Relaxed structures from a DFT study of Cr on Ga's site at the threading mixed (a+c) dislocation in GaN (P63mc)

They can include metastable forms and reference structures, such as a clean host or a free molecule. Learned potentials proposed many of the starting structures, and made any amorphous part.

The defect in the dipole's cell (CrGa335N336, net moment 3 μB), relaxed in r2SCAN:
672
Lattice="19.2073 -19.3712 2.4399 18.9034 19.3712 -3.2153 0 0 10.3674" pbc="T T T"
N 16.954 11.999 -1.867
N 21.712 9.216 -1.773
N 20.17 11.986 -1.758
N 23.338 11.996 -1.792
N 15.478 14.85 -1.814
N 18.729 14.771 -1.661
Ga 13.678 10.169 -1.552
N 21.923 14.764 -1.637
Ga 28.053 7.442 -1.494
Ga 26.455 10.16 -1.368
N 20.63 17.537 -1.435
N 17.454 17.574 -1.448
Ga 16.894 10.121 -1.276
Ga 15.339 12.952 -1.319
Ga 24.919 7.426 -1.194
Ga 23.302 10.16 -1.177
Ga 24.941 12.915 -1.185
Ga 26.63 4.722 -1.112
Ga 18.55 7.352 -1.138
Ga 21.762 7.389 -1.081
Ga 20.117 10.135 -1.147
Ga 18.575 12.901 -1.129
Ga 21.776 12.908 -1.09
Ga 17.157 15.702 -1.003
Ga 20.341 4.615 -0.907
Ga 23.519 4.649 -0.93
Ga 20.361 15.673 -0.94
Ga 28.585 2.095 -0.792
Ga 25.462 1.915 -0.687
Ga 19.086 18.454 -0.717
Ga 35.339 0.98 -0.64
Ga 32.218 1.251 -0.643
Ga 19.145 1.823 -0.617
Ga 22.305 1.867 -0.625
Ga 30.314 -0.507 -0.5
N 32.515 4.76 -0.374
Ga 21.062 -0.927 -0.289
Ga 24.222 -0.887 -0.315
Ga 27.362 -0.805 -0.33
N 7.078 4.643 -0.281
Ga 12.851 0.539 -0.124
Ga 34.144 3.804 -0.133
N 10.352 4.577 -0.113
N 8.86 7.399 -0.063
Ga 26.214 -3.63 0.026
Ga 9.883 0.842 0.031
Ga 3.568 0.921 0.048
Ga 6.732 0.913 0.037
N 31.31 -4.386 0.118
N 10.523 10.211 0.099
Ga 29.488 -3.552 0.242
N 12.118 7.328 0.22
Ga 16.793 -3.8 0.319
Ga 5.442 3.697 0.261
Ga 8.653 3.666 0.33
N 29.657 4.753 0.328
N 13.713 4.413 0.401
N 28.002 7.452 0.443
N 13.722 10.184 0.421
Ga 7.209 6.471 0.453
Ga 11.926 3.577 0.557
Ga 10.427 6.415 0.639
N 15.33 7.286 0.592
N 26.413 10.178 0.576
N 15.375 12.972 0.648
Ga 31.274 -6.285 0.725
N 12.202 -4.771 0.725
Cr 31.187 3.7 0.68
N 16.918 10.126 0.69
Ga 15.398 -6.588 0.833
N 26.617 4.688 0.829
N 18.568 7.332 0.825
N 24.901 7.416 0.752
N 20.117 10.136 0.81
N 23.282 10.167 0.773
N 18.574 12.919 0.831
N 24.897 12.945 0.764
N 10.642 -7.437 0.884
N 17.134 4.506 0.932
Ga 29.637 6.566 0.893
N 21.765 7.375 0.873
Ga 12.081 9.208 0.866
N 21.752 12.929 0.864
N 33.482 -1.64 0.991
N 23.535 4.622 1.021
Ga 13.673 6.291 1.017
N 17.135 15.729 0.957
N 20.325 15.705 1.016
N 20.37 4.582 1.053
Ga 28.027 9.261 1.062
Ga 13.695 12.058 1.071
N 7.551 -7.389 1.237
Ga 13.845 -4.066 1.186
Ga 33.128 -3.526 1.242
N 28.633 1.997 1.159
Ga 15.277 9.176 1.189
N 19.044 18.495 1.236
Ga 12.275 -6.584 1.334
N 9.225 -4.665 1.266
N 35.35 1.034 1.321
N 32.203 1.406 1.302
N 19.173 1.78 1.342
N 22.336 1.834 1.333
N 25.495 1.874 1.272
Ga 26.516 6.533 1.324
Ga 24.884 9.249 1.345
Ga 16.934 11.984 1.349
N 30.303 -0.545 1.431
N 16.016 1.635 1.358
Ga 28.229 3.842 1.421
Ga 16.954 6.402 1.407
Ga 18.512 9.201 1.405
Ga 23.342 11.993 1.441
Ga 15.452 14.803 1.397
Ga 10.694 -9.241 1.503
N 6.16 -4.607 1.494
Ga 23.378 6.481 1.525
Ga 21.72 9.226 1.457
Ga 20.159 11.978 1.468
N 11.203 -1.984 1.564
N 24.249 -0.924 1.64
N 27.38 -0.853 1.621
Ga 15.618 3.507 1.597
Ga 20.194 6.452 1.553
Ga 18.705 14.746 1.561
Ga 21.904 14.747 1.592
N 8.058 -1.849 1.682
N 14.767 -1.364 1.708
N 17.908 -1.059 1.727
N 21.087 -0.966 1.668
Ga 35.147 -0.851 1.736
Ga 25.152 3.737 1.691
Ga 9.164 -6.504 1.78
Ga 10.83 -3.822 1.849
N 4.896 -1.831 1.757
N 12.835 0.569 1.806
Ga 18.818 3.653 1.75
Ga 22.006 3.7 1.776
N 34.131 3.875 1.806
Ga 17.432 17.537 1.777
Ga 20.603 17.514 1.793
N 23.036 -3.712 1.949
Ga 32.123 -0.566 1.876
N 19.876 -3.752 2.024
N 26.244 -3.673 1.988
N 3.593 0.944 2.003
N 6.757 0.941 1.992
N 9.898 0.883 1.982
Ga 27.141 1.033 1.999
Ga 30.3 1.392 2.027
N 23.067 -14.723 2.121
Ga 7.766 -3.708 2.133
Ga 17.675 0.828 2.109
Ga 20.81 0.91 2.085
Ga 23.97 0.952 2.053
Ga 33.852 2.024 2.12
N 19.895 -14.72 2.187
N 21.623 -6.487 2.191
N 24.818 -6.458 2.173
N 29.51 -3.56 2.188
N 5.468 3.722 2.219
N 21.627 -11.979 2.268
N 24.826 -11.967 2.251
N 23.268 -9.224 2.261
N 26.487 -9.196 2.32
N 28.058 -6.397 2.324
N 16.772 -3.882 2.256
Ga 4.631 -3.691 2.252
Ga 14.656 0.577 2.253
N 8.684 3.701 2.293
N 16.774 -14.655 2.375
N 18.468 -11.968 2.428
N 20.091 -9.247 2.359
N 18.472 -6.54 2.374
Ga 19.559 -1.885 2.444
Ga 22.721 -1.84 2.389
Ga 25.885 -1.791 2.384
Ga 29.047 -1.674 2.362
Ga 12.881 -1.402 2.407
Ga 9.707 -1.002 2.385
Ga 6.521 -0.93 2.449
N 7.232 6.49 2.413
Ga 19.608 -18.449 2.519
Ga 16.395 -2.036 2.536
Ga 3.348 -0.922 2.486
N 11.96 3.598 2.516
N 31.005 3.828 2.498
N 16.93 -9.26 2.619
N 10.463 6.433 2.606
Ga 21.472 -15.682 2.72
N 31.342 -6.289 2.703
Ga 21.494 -4.623 2.692
Ga 24.671 -4.583 2.67
Ga 11.565 1.701 2.715
Ga 2.044 1.849 2.729
Ga 8.385 1.819 2.724
Ga 5.212 1.852 2.709
Ga 18.328 -15.672 2.831
N 15.313 -11.947 2.751
Ga 23.238 -7.37 2.845
N 15.339 -6.559 2.772
Ga 27.928 -4.496 2.798
Ga 32.637 4.706 2.816
N 29.536 6.563 2.834
N 12.117 9.201 2.838
Ga 20.057 -12.917 2.938
Ga 23.22 -12.906 2.851
Ga 21.694 -10.153 2.937
Ga 24.873 -10.124 2.911
Ga 26.443 -7.325 2.901
Ga 18.389 -4.685 2.86
Ga 7.098 4.616 2.94
Ga 28.084 -10.11 3.036
N 13.783 -9.237 3.011
Ga 20.088 -7.41 2.951
N 13.727 -3.779 3.003
N 13.735 6.301 2.995
N 27.966 9.251 3.005
N 13.717 12.07 3.045
Ga 18.547 -10.163 3.116
Ga 29.678 -7.269 3.139
Ga 10.359 4.534 3.1
Ga 16.925 -12.882 3.17
N 12.197 -11.889 3.201
Ga 16.965 -7.444 3.235
N 33.117 -3.525 3.195
Ga 8.85 7.382 3.153
N 15.307 9.175 3.161
N 12.213 -6.526 3.274
Ga 15.318 -4.721 3.33
N 26.449 6.49 3.269
N 24.851 9.234 3.292
Ga 10.489 10.198 3.31
N 16.954 11.997 3.316
Ga 15.402 -10.156 3.444
N 10.636 -9.205 3.443
Ga 31.365 -4.424 3.358
N 28.099 3.747 3.358
N 16.98 6.381 3.373
Ga 12.079 7.302 3.429
N 18.525 9.197 3.367
N 21.711 9.216 3.411
N 20.17 11.986 3.426
N 23.338 11.997 3.391
N 15.48 14.846 3.369
N 15.542 3.522 3.53
Ga 29.681 4.785 3.533
N 20.182 6.428 3.51
N 23.34 6.449 3.476
N 18.729 14.77 3.523
N 21.922 14.764 3.546
Ga 13.794 -12.85 3.585
N 25.075 3.681 3.638
Ga 13.758 4.421 3.641
Ga 13.678 10.168 3.631
Ga 13.838 -7.445 3.67
N 9.104 -6.462 3.723
N 35.109 -0.812 3.688
N 18.771 3.622 3.708
N 21.951 3.656 3.73
Ga 28.039 7.461 3.688
N 20.63 17.537 3.749
N 17.454 17.572 3.736
N 10.735 -3.738 3.784
N 32.084 -0.555 3.808
Ga 15.296 7.293 3.802
Ga 26.45 10.167 3.815
Ga 12.264 -10.11 3.871
Ga 16.894 10.121 3.908
Ga 15.339 12.95 3.864
Ga 12.35 -4.727 3.971
N 20.757 0.861 4.038
N 23.91 0.897 4.009
N 27.09 0.979 3.958
N 30.287 1.367 3.961
Ga 18.549 7.352 4.045
Ga 24.915 7.427 3.989
Ga 20.116 10.135 4.036
Ga 23.301 10.16 4.007
Ga 24.939 12.917 3.999
Ga 10.707 -7.417 4.128
N 7.7 -3.659 4.079
N 17.625 0.789 4.059
N 33.841 2.096 4.064
Ga 17.087 4.557 4.145
Ga 26.622 4.721 4.071
Ga 21.76 7.39 4.103
Ga 18.575 12.9 4.054
Ga 21.776 12.908 4.094
N 4.58 -3.653 4.203
Ga 33.465 -1.72 4.213
N 14.619 0.55 4.186
Ga 17.157 15.7 4.18
Ga 20.361 15.673 4.244
N 22.67 -1.891 4.343
N 25.837 -1.845 4.339
N 28.978 -1.751 4.313
N 12.827 -1.326 4.343
N 9.647 -0.951 4.344
Ga 20.34 4.614 4.276
Ga 23.515 4.649 4.253
N 19.509 -1.938 4.398
N 3.298 -0.882 4.44
N 6.463 -0.883 4.405
Ga 28.589 2.107 4.404
N 19.628 -18.418 4.475
Ga 7.579 -7.39 4.476
Ga 9.254 -4.69 4.509
N 16.392 -2.112 4.487
Ga 35.337 0.98 4.546
Ga 25.461 1.916 4.5
Ga 19.085 18.453 4.466
N 21.446 -4.662 4.645
N 24.645 -4.617 4.63
Ga 32.204 1.271 4.561
Ga 15.99 1.712 4.58
Ga 19.145 1.824 4.566
Ga 22.305 1.867 4.56
N 21.491 -15.658 4.674
Ga 6.154 -4.623 4.729
Ga 30.313 -0.501 4.703
N 11.501 1.784 4.673
N 1.997 1.889 4.682
N 5.168 1.892 4.663
N 8.345 1.867 4.68
N 18.336 -15.638 4.78
N 23.231 -12.889 4.805
N 23.22 -7.385 4.8
N 18.315 -4.739 4.805
N 27.922 -4.543 4.768
Ga 11.151 -2.071 4.797
N 32.556 4.784 4.773
N 20.053 -12.9 4.887
N 21.682 -10.149 4.888
N 24.881 -10.12 4.869
N 20.046 -7.428 4.899
N 26.448 -7.34 4.865
Ga 8.027 -1.883 4.908
Ga 14.737 -1.283 4.945
Ga 17.887 -0.997 4.949
Ga 21.062 -0.926 4.895
Ga 24.223 -0.888 4.869
Ga 27.362 -0.805 4.853
N 7.078 4.643 4.902
N 28.109 -10.11 5.002
Ga 4.868 -1.854 4.985
Ga 34.159 3.797 5.043
N 16.905 -12.857 5.112
N 18.517 -10.159 5.061
N 29.715 -7.285 5.113
Ga 12.851 0.539 5.059
N 10.352 4.577 5.071
N 8.861 7.399 5.12
Ga 18.092 -17.501 5.236
N 16.901 -7.469 5.177
Ga 23.012 -3.677 5.176
Ga 26.215 -3.63 5.211
Ga 9.883 0.842 5.214
Ga 3.568 0.92 5.231
Ga 6.732 0.913 5.221
Ga 23.103 -14.75 5.35
N 15.203 -4.81 5.267
N 31.311 -4.389 5.302
Ga 19.863 -3.711 5.256
N 10.523 10.212 5.282
Ga 19.948 -14.754 5.421
N 15.356 -10.156 5.386
Ga 21.624 -6.461 5.423
Ga 24.801 -6.43 5.4
Ga 29.491 -3.551 5.428
Ga 5.442 3.697 5.445
N 12.118 7.328 5.403
N 13.753 -12.826 5.528
Ga 21.658 -11.99 5.501
Ga 24.837 -11.976 5.477
Ga 23.275 -9.214 5.491
Ga 26.474 -9.19 5.542
Ga 28.023 -6.376 5.543
Ga 16.794 -3.799 5.503
Ga 8.653 3.666 5.514
N 29.551 4.811 5.468
Ga 16.849 -14.701 5.616
Ga 20.118 -9.238 5.595
N 13.765 -7.475 5.61
Ga 18.495 -6.51 5.614
N 13.713 4.412 5.585
Ga 7.209 6.471 5.637
N 27.983 7.475 5.629
N 13.722 10.184 5.605
Ga 18.522 -11.985 5.666
Ga 11.926 3.577 5.741
N 12.201 -10.127 5.811
Ga 10.428 6.415 5.823
N 15.329 7.286 5.776
N 26.407 10.186 5.76
N 15.376 12.971 5.832
Ga 16.982 -9.267 5.858
Ga 31.274 -6.287 5.909
N 12.203 -4.769 5.909
Ga 31.195 4.097 5.888
N 24.894 7.42 5.935
N 16.918 10.125 5.874
N 24.895 12.948 5.948
Ga 15.393 -11.97 5.984
Ga 15.398 -6.586 6.016
N 26.602 4.693 6.014
N 18.567 7.332 6.009
Ga 12.081 9.209 6.049
N 20.116 10.136 5.994
N 23.279 10.169 5.957
N 18.574 12.918 6.014
N 21.751 12.93 6.048
N 10.641 -7.432 6.068
N 17.133 4.506 6.116
Ga 29.609 6.613 6.087
N 21.763 7.376 6.057
N 17.135 15.728 6.141
N 33.481 -1.652 6.174
N 20.368 4.582 6.237
N 23.529 4.623 6.205
Ga 13.673 6.291 6.201
N 20.325 15.705 6.2
Ga 13.843 -9.266 6.254
Ga 28.02 9.279 6.252
Ga 13.695 12.059 6.255
Ga 12.268 -11.921 6.446
N 7.549 -7.384 6.42
N 9.225 -4.663 6.45
Ga 13.846 -4.063 6.369
Ga 33.129 -3.532 6.424
N 28.649 2.023 6.353
Ga 15.277 9.177 6.373
N 19.044 18.495 6.42
Ga 12.275 -6.582 6.517
N 35.36 1.03 6.503
N 32.243 1.336 6.498
N 16.016 1.635 6.541
N 19.173 1.78 6.526
N 22.337 1.834 6.517
N 25.499 1.876 6.458
Ga 26.505 6.538 6.509
Ga 24.88 9.252 6.529
Ga 16.934 11.983 6.533
N 30.292 -0.518 6.623
Ga 28.208 3.855 6.619
Ga 16.954 6.402 6.59
Ga 18.511 9.201 6.589
Ga 21.718 9.227 6.641
Ga 23.341 11.994 6.625
Ga 15.453 14.8 6.581
Ga 10.69 -9.235 6.684
N 6.159 -4.605 6.678
N 11.203 -1.983 6.747
Ga 20.193 6.452 6.736
Ga 23.375 6.482 6.71
Ga 20.158 11.978 6.652
Ga 18.705 14.746 6.744
N 24.248 -0.924 6.823
N 27.377 -0.85 6.802
Ga 15.617 3.507 6.78
Ga 21.904 14.748 6.775
N 4.896 -1.831 6.941
N 8.058 -1.848 6.866
N 14.767 -1.364 6.891
N 17.908 -1.059 6.911
N 21.087 -0.966 6.852
Ga 35.143 -0.853 6.917
Ga 18.817 3.653 6.934
Ga 25.144 3.737 6.876
Ga 9.163 -6.501 6.963
Ga 10.83 -3.821 7.032
N 12.835 0.57 6.989
Ga 22.003 3.699 6.96
N 34.138 3.872 6.98
Ga 17.432 17.536 6.959
Ga 20.603 17.514 6.976
N 23.036 -3.711 7.133
Ga 32.111 -0.577 7.056
N 18.045 -17.455 7.189
N 19.877 -3.751 7.208
N 26.244 -3.671 7.172
N 3.594 0.944 7.186
N 6.757 0.941 7.176
N 9.898 0.884 7.166
Ga 23.974 0.952 7.237
Ga 27.16 1.038 7.173
Ga 30.372 1.513 7.213
N 23.068 -14.723 7.305
Ga 7.766 -3.707 7.316
Ga 17.675 0.828 7.293
Ga 20.811 0.91 7.268
Ga 33.855 2.02 7.293
N 19.898 -14.719 7.37
N 24.827 -11.967 7.435
N 23.269 -9.223 7.445
N 21.624 -6.487 7.374
N 24.818 -6.457 7.357
N 16.773 -3.882 7.44
Ga 4.63 -3.69 7.436
N 29.512 -3.554 7.373
Ga 14.656 0.577 7.437
N 5.468 3.722 7.403
N 21.629 -11.979 7.452
N 20.093 -9.246 7.542
N 26.487 -9.195 7.504
N 28.058 -6.395 7.508
Ga 29.05 -1.66 7.538
N 8.684 3.701 7.477
N 16.781 -14.652 7.558
N 18.473 -11.966 7.611
N 18.474 -6.538 7.557
Ga 19.559 -1.885 7.627
Ga 22.721 -1.839 7.573
Ga 25.885 -1.788 7.567
Ga 12.881 -1.401 7.591
Ga 9.706 -1.002 7.568
Ga 6.521 -0.929 7.633
N 7.232 6.49 7.597
Ga 19.607 -18.449 7.703
Ga 16.394 -2.036 7.719
Ga 3.348 -0.922 7.669
N 11.96 3.598 7.699
N 31.07 3.732 7.697
N 16.935 -9.256 7.801
N 10.464 6.433 7.79
Ga 21.473 -15.682 7.904
N 15.331 -11.934 7.929
N 31.341 -6.288 7.887
Ga 21.494 -4.622 7.876
Ga 24.672 -4.582 7.854
Ga 11.565 1.701 7.898
Ga 2.045 1.849 7.912
Ga 8.385 1.819 7.907
Ga 5.212 1.852 7.892
Ga 18.333 -15.672 8.014
Ga 23.221 -12.906 8.035
Ga 23.238 -7.37 8.029
N 15.34 -6.558 7.955
Ga 18.39 -4.684 8.044
Ga 27.929 -4.492 7.98
N 29.554 6.521 8.026
N 12.117 9.202 8.022
Ga 20.06 -12.917 8.121
Ga 21.696 -10.152 8.121
Ga 24.874 -10.124 8.095
Ga 20.089 -7.41 8.135
Ga 26.443 -7.324 8.085
Ga 7.098 4.616 8.124
Ga 32.672 4.678 8.064
Ga 28.084 -10.11 8.22
N 13.786 -9.237 8.194
N 13.728 -3.778 8.187
N 13.735 6.301 8.179
N 27.973 9.238 8.192
N 13.717 12.072 8.229
Ga 18.55 -10.161 8.3
Ga 29.678 -7.269 8.323
Ga 10.359 4.534 8.284
Ga 8.85 7.382 8.337
N 15.307 9.175 8.345
Ga 16.935 -12.881 8.355
N 12.201 -11.89 8.389
Ga 16.967 -7.441 8.418
N 33.119 -3.529 8.38
N 12.214 -6.525 8.457
Ga 15.318 -4.721 8.513
Ga 31.363 -4.421 8.539
N 26.452 6.49 8.452
N 24.853 9.233 8.476
Ga 10.489 10.198 8.494
Ga 15.411 -10.144 8.629
N 10.635 -9.203 8.626
N 28.122 3.762 8.559
N 16.98 6.381 8.557
Ga 12.08 7.302 8.613
N 18.525 9.197 8.55
N 15.543 3.522 8.714
Ga 29.749 4.733 8.746
N 20.183 6.428 8.694
N 23.342 6.449 8.66
Ga 13.828 -12.804 8.769
N 25.081 3.683 8.823
Ga 13.758 4.421 8.825
Ga 13.839 -7.443 8.854
N 9.104 -6.461 8.907
N 35.109 -0.814 8.87
N 18.772 3.622 8.892
N 21.954 3.657 8.914
N 10.735 -3.737 8.968
N 32.082 -0.572 8.995
Ga 15.296 7.293 8.986
Ga 12.266 -10.104 9.054
N 27.087 0.976 9.134
Ga 12.35 -4.726 9.154
N 17.625 0.789 9.243
N 20.757 0.861 9.221
N 23.91 0.898 9.192
N 30.294 1.366 9.153
N 33.847 2.092 9.243
Ga 10.708 -7.414 9.312
N 7.7 -3.658 9.262
Ga 17.087 4.557 9.329
N 4.579 -3.651 9.387
Ga 33.469 -1.728 9.392
N 14.619 0.55 9.37
N 22.67 -1.89 9.527
N 25.836 -1.845 9.523
N 28.974 -1.753 9.495
N 12.827 -1.325 9.527
N 9.647 -0.95 9.528
N 19.508 -1.939 9.582
N 3.297 -0.881 9.623
N 6.463 -0.883 9.589
N 19.631 -18.419 9.658
Ga 7.576 -7.384 9.661
Ga 9.254 -4.689 9.693
N 16.392 -2.113 9.67
N 21.445 -4.662 9.828
N 24.644 -4.617 9.814
Ga 15.99 1.712 9.763
N 5.168 1.892 9.847
N 21.492 -15.659 9.858
Ga 6.153 -4.621 9.914
N 11.502 1.784 9.857
N 1.997 1.889 9.866
N 8.346 1.867 9.864
N 18.34 -15.64 9.964
N 23.231 -12.889 9.989
N 23.22 -7.385 9.984
N 26.448 -7.34 10.049
N 18.314 -4.741 9.989
N 27.92 -4.544 9.951
Ga 11.151 -2.071 9.98
N 20.053 -12.9 10.071
N 21.682 -10.149 10.072
N 24.88 -10.12 10.053
N 20.045 -7.429 10.082
Ga 8.027 -1.882 10.092
Ga 14.737 -1.283 10.129
Ga 17.887 -0.997 10.133
N 18.516 -10.161 10.245
N 28.109 -10.11 10.186
Ga 4.867 -1.853 10.169
N 16.906 -12.859 10.296
N 29.715 -7.285 10.296
Ga 18.095 -17.503 10.419
N 16.9 -7.472 10.361
Ga 19.863 -3.712 10.44
Ga 23.012 -3.677 10.36
Ga 23.104 -14.75 10.534
N 15.203 -4.812 10.451
Ga 19.95 -14.754 10.605
N 15.354 -10.163 10.57
Ga 21.623 -6.462 10.607
Ga 24.801 -6.43 10.583
N 13.757 -12.853 10.709
Ga 21.658 -11.99 10.685
Ga 24.837 -11.976 10.661
Ga 23.274 -9.214 10.675
Ga 26.473 -9.19 10.726
Ga 28.022 -6.376 10.726
Ga 16.851 -14.705 10.798
Ga 20.117 -9.238 10.779
N 13.765 -7.479 10.794
Ga 18.494 -6.511 10.798
Ga 18.521 -11.986 10.851
N 12.202 -10.137 10.993
Ga 16.98 -9.27 11.044
Ga 15.392 -11.978 11.177
Ga 13.842 -9.27 11.439
Ga 12.276 -11.933 11.633
N 18.047 -17.455 12.373
